Relaxed structures from a DFT study of these cases:
- interstitial Si in Rh2Si (Pnma)
- Rh vacancy in Rh2Si (Pnma)
- Rh on Si's site in Rh2Si (Pnma)
- Si on Rh's site in Rh2Si (Pnma)
- interstitial Rh in Rh2Si (Pnma)
- Si vacancy in Rh2Si (Pnma)

They can include metastable forms and reference structures, such as a clean host or a free molecule. Learned potentials proposed many of the starting structures, and made any amorphous part.

A periodic cell (Rh128Si65), relaxed in r2SCAN:
193
Lattice="0 0 -14.7212 -10.9203 -7.8517 -7.3606 -10.9203 7.8517 7.3606" pbc="T T T"
Rh -11.132 -6.823 -20.599
Si -12.41 -4.863 -19.172
Si -6.95 -4.905 -19.204
Rh -10.048 -4.899 -18.919
Rh -11.815 -6.847 -17.848
Rh -13.524 -4.882 -16.954
Rh -8.051 -4.898 -16.987
Rh -10.782 -4.876 -16.163
Si -12.138 -6.858 -15.472
Si -6.671 -2.959 -15.52
Si -17.623 -2.948 -15.519
Si -12.142 -2.937 -15.498
Rh -14.509 -2.94 -15.227
Rh -9.039 -2.923 -15.237
Rh -12.775 -4.897 -14.192
Rh -7.321 -4.903 -14.234
Rh -18.13 -0.981 -14.23
Rh -12.788 -0.981 -14.197
Rh -7.27 -0.981 -14.223
Si -9.699 -4.887 -13.958
Si -4.717 -0.981 -14.017
Si -15.17 -0.981 -13.946
Si -9.692 -0.981 -13.926
Rh -2.436 -0.981 -13.825
Si -20.372 -0.981 -13.67
Rh -11.037 -6.856 -13.294
Rh -16.512 -2.971 -13.28
Rh -11.058 -2.933 -13.283
Rh -16.512 1.008 -13.28
Rh -11.058 0.97 -13.283
Rh -5.642 -3.008 -13.224
Rh -5.642 1.045 -13.224
Rh -13.782 -2.952 -12.479
Rh -8.334 -2.919 -12.476
Rh -19.29 0.952 -12.492
Rh -13.782 0.989 -12.479
Rh -8.334 0.956 -12.476
Rh -2.919 1.147 -12.403
Si -12.395 -4.947 -11.81
Si -6.999 -4.886 -11.822
Si -17.864 -0.981 -11.838
Si -12.435 -0.981 -11.82
Si -6.934 -0.981 -11.808
Si -6.999 2.923 -11.822
Si -12.395 2.984 -11.81
Si -1.599 -0.981 -11.683
Rh -10.038 -4.885 -11.564
Rh -15.502 -0.981 -11.572
Rh -4.506 -0.981 -11.583
Rh -10.038 2.922 -11.564
Rh -10.07 -0.981 -11.545
Rh -15.501 2.946 -11.549
Rh -4.642 3 -11.531
Rh -17.249 -2.947 -10.556
Rh -17.249 0.984 -10.556
Rh -11.798 -2.96 -10.528
Rh -6.319 -2.932 -10.505
Rh -11.798 0.997 -10.528
Rh -6.319 0.969 -10.505
Rh -11.596 -6.947 -10.431
Si -14.867 -2.949 -10.272
Si -20.346 0.991 -10.286
Si -14.867 0.986 -10.272
Si -9.424 -2.926 -10.244
Si -9.424 0.963 -10.244
Si -3.967 1.006 -10.219
Rh -13.477 -4.984 -9.62
Rh -8.037 -4.856 -9.562
Rh -18.976 -0.981 -9.637
Rh -13.506 -0.981 -9.611
Rh -8.047 -0.981 -9.589
Rh -8.037 2.893 -9.562
Rh -13.477 3.021 -9.62
Rh -2.606 -0.981 -9.533
Rh -10.785 -4.872 -8.776
Rh -16.242 -0.981 -8.834
Rh -10.78 -0.981 -8.803
Rh -5.305 -0.981 -8.803
Rh -16.248 2.921 -8.829
Rh -10.785 2.909 -8.776
Rh -5.321 2.95 -8.778
Si -17.608 -2.946 -8.177
Si -17.608 0.983 -8.177
Si -12.286 -6.753 -8.109
Si -12.148 -2.93 -8.148
Si -6.678 -2.948 -8.119
Si -12.148 0.967 -8.148
Si -6.678 0.985 -8.119
Si -12.286 4.79 -8.109
Rh -14.523 -2.936 -7.907
Rh -9.054 -2.935 -7.857
Rh -19.984 1.007 -7.928
Rh -14.523 0.973 -7.907
Rh -9.054 0.972 -7.857
Rh -9.12 4.988 -7.942
Rh -3.585 0.99 -7.847
Rh -14.614 4.895 -7.849
Rh -11.246 6.87 -7.726
Rh -18.253 -0.981 -6.908
Rh -12.827 -4.859 -6.832
Rh -7.356 -4.927 -6.839
Rh -12.786 -0.981 -6.849
Rh -7.313 -0.981 -6.84
Rh -1.856 -0.981 -6.813
Rh -12.827 2.896 -6.832
Rh -7.356 2.965 -6.839
Si -9.717 -4.94 -6.59
Si -15.154 -0.981 -6.601
Si -9.7 -0.981 -6.576
Si -4.236 -0.981 -6.588
Si -15.191 2.914 -6.568
Si -4.217 2.948 -6.567
Si -9.717 2.978 -6.59
Rh -5.596 -2.962 -5.924
Rh -16.526 -2.927 -5.949
Rh -11.067 -2.949 -5.92
Rh -16.526 0.964 -5.949
Rh -11.067 0.986 -5.92
Rh -5.596 0.999 -5.924
Rh -11.132 4.86 -5.878
Rh -19.221 1.011 -5.221
Rh -13.807 -2.916 -5.105
Rh -8.334 -2.944 -5.126
Rh -13.807 0.953 -5.105
Rh -8.334 0.982 -5.126
Rh -2.812 0.975 -5.05
Rh -8.37 4.937 -5.131
Rh -13.839 4.741 -5.043
Si -17.862 -0.981 -4.551
Si -12.423 -0.981 -4.471
Si -6.971 -0.981 -4.47
Si -12.41 2.9 -4.451
Si -6.95 2.942 -4.483
Si -1.472 -0.981 -4.441
Rh -15.533 -0.981 -4.203
Rh -10.05 -0.981 -4.205
Rh -4.6 -0.981 -4.226
Rh -15.562 2.889 -4.17
Rh -10.048 2.936 -4.198
Rh -4.581 2.943 -4.189
Rh -10.147 6.87 -4.13
Rh -17.281 -2.959 -3.184
Rh -6.332 -2.952 -3.184
Rh -11.782 -2.929 -3.161
Rh -17.281 0.996 -3.184
Rh -11.782 0.966 -3.161
Rh -6.332 0.989 -3.184
Rh -11.815 4.884 -3.127
Si -20.09 1.107 -3.026
Si -14.893 -2.92 -2.879
Si -9.412 -2.938 -2.897
Si -14.893 0.957 -2.879
Si -9.412 0.975 -2.897
Si -3.965 0.957 -2.887
Si -14.888 4.882 -2.858
Si -9.426 4.898 -2.926
Rh -18.851 -0.981 -2.305
Rh -8.051 -0.981 -2.258
Rh -8.051 2.935 -2.266
Rh -13.498 -0.981 -2.235
Rh -2.586 -0.981 -2.218
Rh -13.524 2.919 -2.233
Rh -16.192 -0.981 -1.466
Rh -5.348 -0.981 -1.543
Rh -5.327 2.967 -1.468
Rh -10.816 6.87 -1.465
Rh -10.775 -0.981 -1.435
Rh -16.242 2.938 -1.418
Rh -10.782 2.914 -1.442
Si -17.623 0.985 -0.798
Si -12.142 0.974 -0.777
Si -6.671 0.996 -0.799
Si -12.138 4.895 -0.751
Rh -20.041 0.901 -0.581
Rh -9.063 4.882 -0.567
Rh -14.509 0.977 -0.506
Rh -9.039 0.96 -0.516
Rh -3.694 0.994 -0.489
Rh -14.505 4.899 -0.487
Rh -12.775 2.934 0.529
Rh -7.321 2.94 0.487
Si -9.71 6.87 0.602
Si -15.138 2.941 0.794
Si -9.699 2.925 0.763
Si -4.271 2.975 0.792
Rh -11.037 4.893 1.428
Rh -8.301 4.878 2.139
Rh -13.732 4.914 2.31
Rh -9.942 6.87 2.965
Si -9.17 4.781 4.335
Rh -11.596 4.984 4.29
Si -14.885 4.932 4.473
Si -10.202 6.87 5.169

A periodic cell (Rh129Si64), relaxed in r2SCAN:
193
Lattice="0 0 -14.7212 -10.9203 -7.8517 -7.3606 -10.9203 7.8517 7.3606" pbc="T T T"
Rh -11.261 -6.87 -20.153
Si -12.451 -4.908 -19.164
Si -7.018 -4.923 -19.195
Rh -10.047 -4.897 -18.897
Rh -11.8 -6.87 -17.673
Rh -13.504 -4.89 -16.933
Rh -8.069 -4.897 -16.949
Rh -10.786 -4.869 -16.132
Si -17.578 -2.976 -15.525
Si -6.695 -2.952 -15.505
Si -12.134 -2.928 -15.498
Si -12.101 -6.87 -15.352
Rh -14.497 -2.961 -15.237
Rh -9.054 -2.927 -15.226
Rh -12.772 -4.892 -14.169
Rh -7.326 -4.9 -14.208
Rh -18.182 -0.995 -14.221
Rh -12.8 -0.961 -14.219
Rh -7.326 -0.974 -14.204
Rh -1.841 -0.899 -14.244
Si -9.693 -4.893 -13.947
Si -15.166 -1.008 -13.929
Si -9.694 -0.968 -13.939
Si -4.229 -1.002 -13.92
Rh -16.51 -2.969 -13.285
Rh -11.059 -2.913 -13.29
Rh -5.595 -2.938 -13.289
Rh -11.072 0.981 -13.292
Rh -11.033 -6.87 -13.244
Rh -16.517 0.981 -13.178
Rh -5.658 0.981 -13.202
Rh -19.348 0.981 -12.61
Rh -13.816 -2.925 -12.488
Rh -8.313 -2.927 -12.456
Rh -13.816 0.981 -12.467
Rh -8.351 0.981 -12.485
Rh -2.931 0.981 -12.452
Si -6.91 -4.881 -11.851
Si -12.413 -4.913 -11.811
Si -17.938 -0.966 -11.834
Si -6.955 -0.955 -11.832
Si -1.53 -0.98 -11.803
Si -12.441 -0.942 -11.847
Si -12.441 2.905 -11.847
Si -6.955 2.918 -11.832
Rh -10.049 -4.881 -11.584
Rh -15.548 -0.981 -11.551
Rh -10.06 -0.959 -11.56
Rh -15.548 2.944 -11.551
Rh -10.06 2.922 -11.56
Rh -4.573 -0.963 -11.549
Rh -4.573 2.926 -11.549
Rh -11.854 -2.894 -10.59
Rh -6.24 -2.876 -10.552
Rh -11.648 -6.87 -10.517
Rh -17.285 -2.933 -10.541
Rh -17.322 0.981 -10.529
Rh -11.787 0.981 -10.517
Rh -6.316 0.981 -10.504
Si -14.913 -2.918 -10.271
Si -9.47 -2.886 -10.258
Si -20.299 0.981 -10.299
Si -9.412 0.981 -10.253
Si -14.934 0.981 -10.247
Si -3.947 0.981 -10.215
Rh -7.996 -4.713 -9.707
Rh -13.518 -4.918 -9.645
Rh -18.989 -0.992 -9.588
Rh -13.53 -0.958 -9.607
Rh -8.035 -0.973 -9.61
Rh -2.584 -0.999 -9.572
Rh -13.53 2.921 -9.607
Rh -8.035 2.936 -9.61
Rh -10.748 -4.633 -8.899
Rh -16.259 -0.973 -8.809
Rh -10.781 -0.994 -8.807
Rh -5.301 -0.956 -8.783
Rh -16.259 2.936 -8.809
Rh -5.301 2.919 -8.783
Rh -10.781 2.957 -8.807
Si -6.658 -2.913 -8.164
Si -12.159 0.981 -8.15
Si -17.615 -2.936 -8.144
Si -12.188 -2.924 -8.148
Si -17.611 0.981 -8.121
Si -6.678 0.981 -8.124
Si -12.188 4.887 -8.148
Rh -14.529 -2.948 -7.902
Rh -9.006 -2.898 -7.859
Rh -19.996 0.981 -7.894
Rh -14.536 0.981 -7.871
Rh -9.055 0.981 -7.882
Rh -3.558 0.981 -7.85
Rh -14.529 4.911 -7.902
Rh -9.006 4.861 -7.859
Rh -10.631 -6.87 -7.673
Rh -12.761 -4.99 -6.883
Rh -7.262 -4.893 -6.86
Rh -12.79 -0.982 -6.851
Rh -12.79 2.945 -6.851
Rh -18.247 -0.989 -6.848
Rh -7.313 -0.968 -6.835
Rh -1.852 -0.997 -6.808
Rh -7.313 2.931 -6.835
Si -9.627 -4.892 -6.606
Si -15.165 -0.99 -6.599
Si -9.702 -0.975 -6.585
Si -4.224 -0.975 -6.564
Si -9.702 2.938 -6.585
Si -4.224 2.938 -6.564
Si -15.165 2.953 -6.599
Si -9.627 6.855 -6.606
Rh -16.515 -2.95 -5.928
Rh -11.058 -2.976 -5.948
Rh -5.59 -2.92 -5.924
Rh -16.526 0.981 -5.893
Rh -11.065 0.981 -5.936
Rh -5.584 0.981 -5.911
Rh -11.058 4.939 -5.948
Rh -13.775 -2.984 -5.165
Rh -19.234 0.981 -5.18
Rh -13.775 4.947 -5.165
Rh -8.332 -2.949 -5.135
Rh -13.78 0.981 -5.133
Rh -8.34 0.981 -5.127
Rh -2.853 0.981 -5.069
Rh -8.332 4.912 -5.135
Si -17.831 -1.008 -4.491
Si -12.434 -0.985 -4.474
Si -6.989 -0.979 -4.457
Si -1.493 -0.976 -4.45
Si -12.434 2.948 -4.474
Si -6.989 2.942 -4.457
Rh -15.472 -0.993 -4.216
Rh -10.06 -0.993 -4.217
Rh -4.62 -0.994 -4.19
Rh -15.472 2.956 -4.216
Rh -10.06 2.956 -4.217
Rh -4.62 2.957 -4.19
Rh -10.047 6.86 -4.176
Rh -17.161 -3.013 -3.191
Rh -6.365 -2.956 -3.18
Rh -11.8 -2.938 -3.174
Rh -11.773 0.981 -3.182
Rh -6.354 0.981 -3.154
Rh -11.8 4.901 -3.174
Rh -17.304 0.981 -3.136
Si -20.197 0.981 -3.037
Si -14.795 -2.955 -2.929
Si -9.422 -2.932 -2.889
Si -14.881 0.981 -2.92
Si -9.412 0.981 -2.915
Si -4.005 0.981 -2.918
Si -14.795 4.918 -2.929
Si -9.422 4.895 -2.889
Rh -18.917 -1.175 -2.346
Rh -2.598 -0.97 -2.284
Rh -13.491 -0.964 -2.241
Rh -8.07 -0.984 -2.245
Rh -13.491 2.927 -2.241
Rh -8.07 2.947 -2.245
Rh -16.184 -1.073 -1.493
Rh -5.373 -1.041 -1.468
Rh -16.184 3.036 -1.493
Rh -5.373 3.004 -1.468
Rh -10.775 -0.98 -1.448
Rh -10.775 2.943 -1.448
Rh -10.786 6.832 -1.411
Si -1.758 0.981 -1.121
Rh -19.219 0.981 -0.947
Si -12.12 0.981 -0.803
Si -6.657 0.981 -0.757
Si -12.134 4.891 -0.776
Si -16.982 0.981 -0.705
Rh -14.548 0.981 -0.499
Rh -9.05 0.981 -0.527
Rh -3.885 0.981 -0.491
Rh -14.497 4.924 -0.516
Rh -9.054 4.89 -0.505
Rh -12.8 2.924 0.503
Rh -7.326 2.937 0.517
Si -9.694 2.931 0.782
Si -15.166 2.971 0.792
Si -4.229 2.965 0.801
Si -9.693 6.856 0.774
Rh -11.059 4.876 1.431
Rh -13.816 4.888 2.233
Rh -8.313 4.89 2.266
Rh -10.049 6.844 3.138
Rh -11.854 4.857 4.132
Si -9.47 4.849 4.463
Si -14.913 4.881 4.451
Rh -10.748 6.596 5.822

A periodic cell (Rh129Si64), relaxed in r2SCAN:
193
Lattice="0 0 -14.7212 -10.9203 -7.8517 -7.3606 -10.9203 7.8517 7.3606" pbc="T T T"
Rh -11.092 -6.595 -20.548
Si -6.927 -4.881 -19.176
Si -12.37 -4.849 -19.188
Rh -9.986 -4.857 -18.857
Rh -11.791 -6.844 -17.863
Rh -13.527 -4.89 -16.99
Rh -8.024 -4.888 -16.958
Rh -10.782 -4.876 -16.156
Si -12.147 -6.856 -15.499
Si -17.611 -2.965 -15.526
Si -6.674 -2.971 -15.517
Si -12.147 -2.931 -15.507
Rh -14.514 -2.937 -15.242
Rh -9.04 -2.924 -15.228
Rh -12.786 -4.89 -14.22
Rh -7.343 -4.924 -14.209
Rh -17.955 -0.981 -14.234
Rh -12.79 -0.981 -14.198
Rh -7.292 -0.981 -14.226
Si -15.183 -0.981 -13.968
Si -4.858 -0.981 -14.019
Si -9.706 -4.891 -13.949
Si -9.721 -0.981 -13.922
Rh -2.621 -0.981 -13.779
Si -20.082 -0.981 -13.604
Rh -11.054 -6.832 -13.314
Rh -16.467 -3.004 -13.257
Rh -11.065 -2.943 -13.277
Rh -16.467 1.041 -13.257
Rh -11.065 0.98 -13.277
Rh -5.656 -3.036 -13.232
Rh -5.656 1.073 -13.232
Rh -13.77 -2.947 -12.48
Rh -8.349 -2.927 -12.484
Rh -13.77 0.984 -12.48
Rh -8.349 0.964 -12.484
Rh -19.242 0.97 -12.441
Rh -2.923 1.175 -12.379
Si -12.418 -4.895 -11.836
Si -7.045 -4.918 -11.796
Si -17.835 -0.981 -11.807
Si -12.428 -0.981 -11.81
Si -6.959 -0.981 -11.805
Si -12.418 2.932 -11.836
Si -7.045 2.955 -11.796
Si -1.644 -0.981 -11.689
Rh -10.04 -4.901 -11.551
Rh -15.486 -0.981 -11.571
Rh -4.536 -0.981 -11.589
Rh -10.04 2.938 -11.551
Rh -10.067 -0.981 -11.543
Rh -15.475 2.956 -11.545
Rh -4.679 3.013 -11.534
Rh -11.794 -6.86 -10.549
Rh -17.22 -2.957 -10.535
Rh -11.78 -2.956 -10.508
Rh -6.368 -2.956 -10.509
Rh -17.22 0.994 -10.535
Rh -11.78 0.993 -10.508
Rh -6.368 0.993 -10.509
Si -14.851 -2.942 -10.268
Si -9.406 -2.948 -10.251
Si -20.348 0.976 -10.275
Si -14.851 0.979 -10.268
Si -9.406 0.985 -10.251
Si -4.009 1.008 -10.234
Rh -18.987 -0.981 -9.656
Rh -13.508 -4.912 -9.59
Rh -8.065 -4.947 -9.56
Rh -13.501 -0.981 -9.597
Rh -8.06 -0.981 -9.592
Rh -13.508 2.949 -9.59
Rh -8.065 2.984 -9.56
Rh -2.606 -0.981 -9.545
Rh -10.782 -4.939 -8.777
Rh -16.256 -0.981 -8.814
Rh -10.775 -0.981 -8.789
Rh -5.314 -0.981 -8.832
Rh -16.251 2.92 -8.801
Rh -10.782 2.976 -8.777
Rh -5.325 2.95 -8.797
Si -17.616 -2.938 -8.161
Si -17.616 0.975 -8.161
Si -12.214 -6.855 -8.119
Si -6.675 -2.953 -8.126
Si -12.138 -2.938 -8.14
Si -12.138 0.975 -8.14
Si -6.675 0.99 -8.126
Si -12.214 4.892 -8.119
Rh -14.527 -2.931 -7.89
Rh -9.05 -2.945 -7.874
Rh -19.988 0.997 -7.916
Rh -14.527 0.968 -7.89
Rh -9.05 0.982 -7.874
Rh -3.593 0.989 -7.877
Rh -14.578 4.893 -7.865
Rh -9.079 4.989 -7.842
Rh -11.209 6.87 -7.051
Rh -12.835 -4.861 -6.866
Rh -18.283 -0.981 -6.874
Rh -7.304 -0.981 -6.854
Rh -12.835 2.898 -6.866
Rh -7.311 -4.911 -6.823
Rh -12.785 -0.981 -6.843
Rh -1.845 -0.981 -6.831
Rh -7.311 2.948 -6.823
Si -9.652 -4.887 -6.577
Si -15.162 -0.981 -6.601
Si -9.681 -0.981 -6.575
Si -4.229 -0.981 -6.604
Si -15.182 2.913 -6.561
Si -9.652 2.924 -6.577
Si -4.225 2.936 -6.581
Rh -11.06 -2.956 -5.918
Rh -16.539 -2.919 -5.942
Rh -5.582 -2.936 -5.916
Rh -16.539 0.956 -5.942
Rh -11.06 0.994 -5.918
Rh -5.582 0.973 -5.916
Rh -11.092 4.632 -5.826
Rh -19.256 1 -5.153
Rh -13.805 -2.936 -5.115
Rh -8.311 -2.921 -5.118
Rh -13.805 0.973 -5.115
Rh -8.311 0.958 -5.118
Rh -2.851 0.992 -5.137
Rh -8.322 4.918 -5.08
Rh -13.844 4.714 -5.018
Si -17.893 -0.981 -4.51
Si -12.428 -0.981 -4.472
Si -6.906 -0.981 -4.478
Si -12.37 2.886 -4.467
Si -6.927 2.918 -4.454
Si -1.54 -0.981 -4.427
Rh -15.524 -0.981 -4.221
Rh -10.053 -0.981 -4.208
Rh -4.519 -0.981 -4.196
Rh -15.6 2.876 -4.173
Rh -4.555 2.933 -4.184
Rh -10.193 6.87 -4.208
Rh -9.986 2.894 -4.135
Rh -17.267 -2.926 -3.176
Rh -11.78 -2.922 -3.165
Rh -6.292 -2.944 -3.174
Rh -17.267 0.963 -3.176
Rh -11.78 0.959 -3.165
Rh -6.292 0.981 -3.174
Rh -11.791 4.881 -3.141
Si -14.885 -2.918 -2.893
Si -9.399 -2.905 -2.878
Si -9.399 0.942 -2.878
Si -20.31 0.981 -2.921
Si -14.885 0.955 -2.893
Si -3.902 0.966 -2.891
Si -14.93 4.881 -2.874
Si -9.427 4.913 -2.914
Rh -18.909 -0.981 -2.272
Rh -8.024 -0.981 -2.258
Rh -13.527 2.927 -2.269
Rh -13.489 -0.981 -2.24
Rh -8.024 2.925 -2.237
Rh -2.492 -0.981 -2.115
Rh -16.182 -0.981 -1.523
Rh -5.323 -0.981 -1.547
Rh -10.807 6.87 -1.481
Rh -10.768 -0.981 -1.433
Rh -16.245 2.938 -1.436
Rh -10.782 2.913 -1.435
Rh -5.33 2.969 -1.44
Si -17.611 1.002 -0.805
Si -12.147 0.968 -0.786
Si -6.674 1.008 -0.796
Si -12.147 4.893 -0.778
Rh -9.068 4.892 -0.556
Rh -19.999 0.899 -0.481
Rh -14.514 0.974 -0.521
Rh -9.04 0.961 -0.506
Rh -3.658 0.995 -0.504
Rh -14.514 4.9 -0.517
Rh -12.786 2.927 0.502
Rh -7.343 2.961 0.512
Si -9.74 6.87 0.628
Si -9.706 2.928 0.773
Si -15.145 2.952 0.78
Si -4.262 2.976 0.8
Rh -11.054 4.869 1.407
Rh -13.771 4.897 2.224
Rh -8.336 4.889 2.208
Rh -10.037 6.87 2.949
Rh -11.794 4.897 4.172
Si -9.389 4.908 4.439
Si -14.822 4.923 4.47
Rh -10.579 6.87 5.428

A periodic cell (Rh128Si63), relaxed in r2SCAN:
191
Lattice="0 0 -14.7212 -10.9203 -7.8517 -7.3606 -10.9203 7.8517 7.3606" pbc="T T T"
Rh -11.048 -6.856 -20.636
Si -12.438 -4.91 -19.179
Si -6.953 -4.903 -19.181
Rh -10.059 -4.901 -18.915
Rh -11.79 -6.87 -17.89
Rh -13.512 -4.91 -16.956
Rh -8.041 -4.897 -16.963
Rh -10.78 -4.912 -16.166
Si -12.141 -6.872 -15.5
Si -17.651 -2.944 -15.51
Si -12.134 -2.944 -15.498
Si -6.701 -2.944 -15.518
Rh -14.509 -2.944 -15.239
Rh -9.07 -2.944 -15.235
Rh -12.783 -4.907 -14.206
Rh -7.335 -4.906 -14.203
Rh -18.292 -0.984 -14.205
Rh -12.783 -0.982 -14.206
Rh -7.335 -0.983 -14.203
Rh -1.797 -1.028 -14.221
Si -4.183 -0.992 -13.952
Si -9.706 -4.91 -13.938
Si -15.16 -0.984 -13.941
Si -9.706 -0.979 -13.938
Rh -11.064 -6.87 -13.275
Rh -16.535 -2.944 -13.3
Rh -11.063 -2.944 -13.272
Rh -5.569 -2.944 -13.339
Rh -16.524 0.976 -13.286
Rh -11.064 0.981 -13.275
Rh -5.596 0.974 -13.293
Rh -13.8 -2.944 -12.482
Rh -8.327 -2.944 -12.483
Rh -2.856 0.949 -12.512
Rh -19.245 0.999 -12.477
Rh -13.799 0.973 -12.49
Rh -8.333 0.989 -12.466
Si -12.434 -4.895 -11.825
Si -6.965 -4.914 -11.828
Si -17.903 -0.978 -11.825
Si -12.434 -0.994 -11.825
Si -6.965 -0.975 -11.828
Si -1.499 -0.986 -11.822
Si -12.457 2.946 -11.804
Si -6.954 2.947 -11.819
Rh -10.055 -4.911 -11.554
Rh -15.527 -0.984 -11.56
Rh -10.055 -0.978 -11.554
Rh -4.587 -0.991 -11.576
Rh -10.084 2.948 -11.555
Rh -4.572 2.932 -11.563
Rh -15.497 2.948 -11.549
Rh -11.814 -6.858 -10.531
Rh -17.258 -2.944 -10.522
Rh -11.781 -2.944 -10.52
Rh -6.326 -2.944 -10.543
Rh -17.239 0.983 -10.52
Rh -11.814 0.969 -10.531
Rh -6.311 0.983 -10.524
Si -14.886 -2.944 -10.258
Si -9.403 -2.944 -10.265
Si -20.331 0.99 -10.257
Si -14.865 0.977 -10.262
Si -3.936 0.971 -10.275
Si -9.442 1 -10.244
Rh -13.518 -4.895 -9.599
Rh -8.047 -4.916 -9.608
Rh -18.971 -0.979 -9.593
Rh -13.518 -0.994 -9.599
Rh -8.047 -0.973 -9.608
Rh -2.587 -0.988 -9.605
Rh -13.506 2.921 -9.564
Rh -8.05 2.958 -9.611
Rh -10.792 2.918 -8.852
Rh -10.78 -4.911 -8.802
Rh -16.244 -0.98 -8.793
Rh -10.78 -0.978 -8.802
Rh -5.317 -0.986 -8.809
Rh -16.228 2.949 -8.781
Rh -5.329 2.951 -8.788
Si -6.68 -2.944 -8.155
Si -12.13 -6.878 -8.13
Si -17.614 -2.944 -8.137
Si -12.143 -2.944 -8.14
Si -17.606 0.984 -8.139
Si -12.13 0.989 -8.13
Si -6.688 0.989 -8.145
Rh -14.519 -2.944 -7.872
Rh -9.051 -2.944 -7.883
Rh -19.979 0.981 -7.875
Rh -14.5 0.983 -7.875
Rh -9.059 0.979 -7.876
Rh -3.597 0.98 -7.885
Rh -14.407 4.907 -7.868
Rh -9.116 4.907 -7.878
Rh -12.717 2.991 -6.86
Rh -12.781 -4.907 -6.843
Rh -7.317 -4.908 -6.849
Rh -18.255 -0.984 -6.833
Rh -12.781 -0.982 -6.843
Rh -7.317 -0.981 -6.849
Rh -1.864 -0.98 -6.836
Rh -7.372 2.947 -6.844
Si -9.689 -4.901 -6.579
Si -15.159 -0.981 -6.581
Si -9.689 -0.988 -6.579
Si -4.245 -0.978 -6.584
Si -4.239 2.947 -6.58
Si -15.104 2.955 -6.591
Si -9.795 2.963 -6.631
Si -9.795 6.852 -6.631
Rh -16.524 -2.944 -5.916
Rh -11.056 -2.944 -5.922
Rh -5.595 -2.944 -5.92
Rh -16.517 0.989 -5.932
Rh -11.048 0.967 -5.915
Rh -5.604 0.987 -5.925
Rh -11.065 4.907 -5.878
Rh -13.776 1.014 -5.151
Rh -13.786 -2.944 -5.127
Rh -8.319 -2.944 -5.113
Rh -19.253 0.974 -5.105
Rh -8.325 0.964 -5.117
Rh -2.879 0.99 -5.129
Rh -13.771 4.907 -5.145
Rh -8.333 4.907 -5.125
Si -17.874 -0.984 -4.459
Si -12.438 -0.979 -4.458
Si -6.953 -0.986 -4.46
Si -12.42 2.949 -4.462
Si -6.983 2.941 -4.464
Si -1.537 -0.983 -4.443
Rh -15.492 -0.969 -4.203
Rh -10.059 -0.988 -4.194
Rh -4.576 -0.985 -4.189
Rh -10.041 2.934 -4.202
Rh -4.607 2.947 -4.199
Rh -15.508 2.954 -4.216
Rh -10.041 6.88 -4.202
Rh -17.22 -2.944 -3.162
Rh -11.794 -2.944 -3.162
Rh -6.282 -2.944 -3.159
Rh -17.231 0.98 -3.164
Rh -11.79 0.981 -3.168
Rh -6.319 0.979 -3.16
Rh -11.767 4.907 -3.17
Si -14.857 -2.944 -2.903
Si -9.416 -2.944 -2.897
Si -20.362 0.963 -2.883
Si -14.856 0.992 -2.914
Si -9.411 0.973 -2.896
Si -3.944 0.986 -2.902
Si -14.875 4.907 -2.902
Si -9.395 4.907 -2.899
Rh -18.97 -0.995 -2.251
Rh -13.512 -0.979 -2.235
Rh -8.041 -0.992 -2.242
Rh -2.586 -0.958 -2.204
Rh -8.05 2.942 -2.233
Rh -13.507 2.951 -2.245
Rh -16.249 -0.988 -1.427
Rh -10.78 -0.977 -1.445
Rh -5.308 -0.986 -1.42
Rh -16.237 2.949 -1.449
Rh -10.783 2.942 -1.444
Rh -5.324 2.943 -1.433
Rh -10.783 6.872 -1.444
Si -17.608 0.973 -0.785
Si -12.141 0.983 -0.779
Si -6.685 0.979 -0.779
Si -12.128 4.907 -0.768
Rh -19.979 0.984 -0.515
Rh -14.518 0.983 -0.524
Rh -9.059 0.982 -0.514
Rh -3.58 0.979 -0.515
Rh -14.51 4.907 -0.519
Rh -9.074 4.907 -0.502
Rh -12.785 2.943 0.524
Rh -7.334 2.947 0.527
Si -15.166 2.941 0.777
Si -9.709 2.944 0.782
Si -4.239 2.944 0.779
Si -9.709 6.871 0.782
Rh -11.071 4.907 1.478
Rh -13.798 4.907 2.228
Rh -8.341 4.907 2.277
Rh -10.084 6.866 3.167
Rh -11.872 4.907 4.243
Si -14.804 4.907 4.491
Si -9.511 4.907 4.495
Rh -10.792 6.896 5.869
